Relaxed crystal structures

Cu13Al3 (Amm2), relaxed in r2SCAN:
{"group": "Amm2", "cell": {"a": 7.326, "b": 7.141, "c": 7.316}, "sites": [["Cu", "2a", 0, 0, 0.001], ["Cu", "2a", 0, 0, 0.4976], ["Cu", "2b", 0.5, 0, 0], ["Cu", "4c", 0.2495, 0, 0.2437], ["Cu", "4d", 0, 0.245, 0.2486], ["Cu", "4e", 0.5, 0.2433, 0.7432], ["Cu", "8f", 0.2489, 0.2471, 0.4983], ["Al", "2b", 0.5, 0, 0.4806], ["Al", "4c", 0.2419, 0, 0.7549]]}

Cu3Al2 (P-3m1), relaxed in r2SCAN:
{"group": "P-3m1", "cell": {"a": 4.039, "c": 4.937}, "sites": [["Cu", "1a", 0, 0, 0], ["Cu", "2d", "1/3", "2/3", 0.1548], ["Al", "2d", "1/3", "2/3", 0.6568]]}

Cu9Al3Si (P-43m), relaxed in r2SCAN:
{"group": "P-43m", "cell": {"a": 8.606}, "sites": [["Si", "4e", 0.1345, 0.1345, 0.1345], ["Cu", "4e", 0.8424, 0.8424, 0.8424], ["Cu", "6f", 0.3528, 0, 0], ["Cu", "12i", 0.3156, 0.3156, 0.031], ["Cu", "4e", 0.6039, 0.6039, 0.6039], ["Cu", "4e", 0.3246, 0.3246, 0.3246], ["Cu", "6g", 0.8546, 0.5, 0.5], ["Al", "12i", 0.8065, 0.8065, 0.5395]]}

Cu9Al3Ge (P-43m), relaxed in r2SCAN:
{"group": "P-43m", "cell": {"a": 8.66}, "sites": [["Ge", "4e", 0.1361, 0.1361, 0.1361], ["Cu", "4e", 0.8342, 0.8342, 0.8342], ["Cu", "6f", 0.3565, 0, 0], ["Cu", "12i", 0.3205, 0.3205, 0.0273], ["Cu", "4e", 0.6039, 0.6039, 0.6039], ["Cu", "4e", 0.3249, 0.3249, 0.3249], ["Cu", "6g", 0.8522, 0.5, 0.5], ["Al", "12i", 0.8066, 0.8066, 0.5369]]}

Cu9Al3Ge (P-43m), relaxed in PBEsol:
{"group": "P-43m", "cell": {"a": 8.635}, "sites": [["Ge", "4e", 0.1328, 0.1328, 0.1328], ["Cu", "4e", 0.8328, 0.8328, 0.8328], ["Cu", "6f", 0.3566, 0, 0], ["Cu", "12i", 0.3194, 0.3194, 0.0282], ["Cu", "4e", 0.6041, 0.6041, 0.6041], ["Cu", "4e", 0.3256, 0.3256, 0.3256], ["Cu", "6g", 0.8532, 0.5, 0.5], ["Al", "12i", 0.8071, 0.8071, 0.5361]]}

Cu8AlGe (P21), relaxed in r2SCAN:
{"group": "P2_1", "cell": {"a": 6.247, "b": 6.26, "c": 6.263, "beta": 89.89}, "sites": [["Al", "2a", 0.6891, 0.686, 0.4399], ["Ge", "2a", 0.8077, 0.3027, 0.9436], ["Cu", "2a", 0.0589, 0.0558, 0.8113], ["Cu", "2a", 0.4385, 0.9367, 0.3066], ["Cu", "2a", 0.1307, 0.2014, 0.2047], ["Cu", "2a", 0.378, 0.7954, 0.6993], ["Cu", "2a", 0.4513, 0.1249, 0.9506], ["Cu", "2a", 0.049, 0.8711, 0.4548], ["Cu", "2a", 0.2029, 0.4471, 0.8703], ["Cu", "2a", 0.2967, 0.5439, 0.3835]]}

Cu9Al3Sn (P-43m), relaxed in r2SCAN:
{"group": "P-43m", "cell": {"a": 8.774}, "sites": [["Sn", "4e", 0.1417, 0.1417, 0.1417], ["Cu", "4e", 0.8241, 0.8241, 0.8241], ["Cu", "6f", 0.3628, 0, 0], ["Cu", "12i", 0.3318, 0.3318, 0.0179], ["Cu", "4e", 0.604, 0.604, 0.604], ["Cu", "4e", 0.3265, 0.3265, 0.3265], ["Cu", "6g", 0.8454, 0.5, 0.5], ["Al", "12i", 0.8073, 0.8073, 0.5307]]}

Cu9Al3Ge (P-42m), relaxed in r2SCAN:
{"group": "P-42m", "cell": {"a": 8.667, "c": 8.61}, "sites": [["Al", "4n", 0.1209, 0.1209, 0.1192], ["Cu", "4n", 0.8312, 0.8312, 0.8311], ["Cu", "4i", 0.3554, 0, 0], ["Cu", "2g", 0, 0, 0.356], ["Cu", "4n", 0.3166, 0.3166, 0.0287], ["Cu", "8o", 0.3175, 0.0297, 0.317], ["Cu", "4n", 0.6035, 0.6035, 0.6071], ["Cu", "4n", 0.325, 0.325, 0.3246], ["Cu", "4j", 0.8544, 0.5, 0.5], ["Cu", "2h", 0.5, 0.5, 0.8557], ["Ge", "4n", 0.8032, 0.8032, 0.5393], ["Al", "8o", 0.8106, 0.5311, 0.8129]]}

Cu9Al3Ge (P63/m), relaxed in r2SCAN:
{"group": "P6_3/m", "cell": {"a": 9.436, "c": 4.168}, "sites": [["Ge", "2c", "1/3", "2/3", 0.25], ["Al", "6h", 0.256, 0.3475, 0.25], ["Cu", "6h", 0.4098, 0.9731, 0.25], ["Cu", "6h", 0.485, 0.2771, 0.25], ["Cu", "6h", 0.1759, 0.0468, 0.25]]}
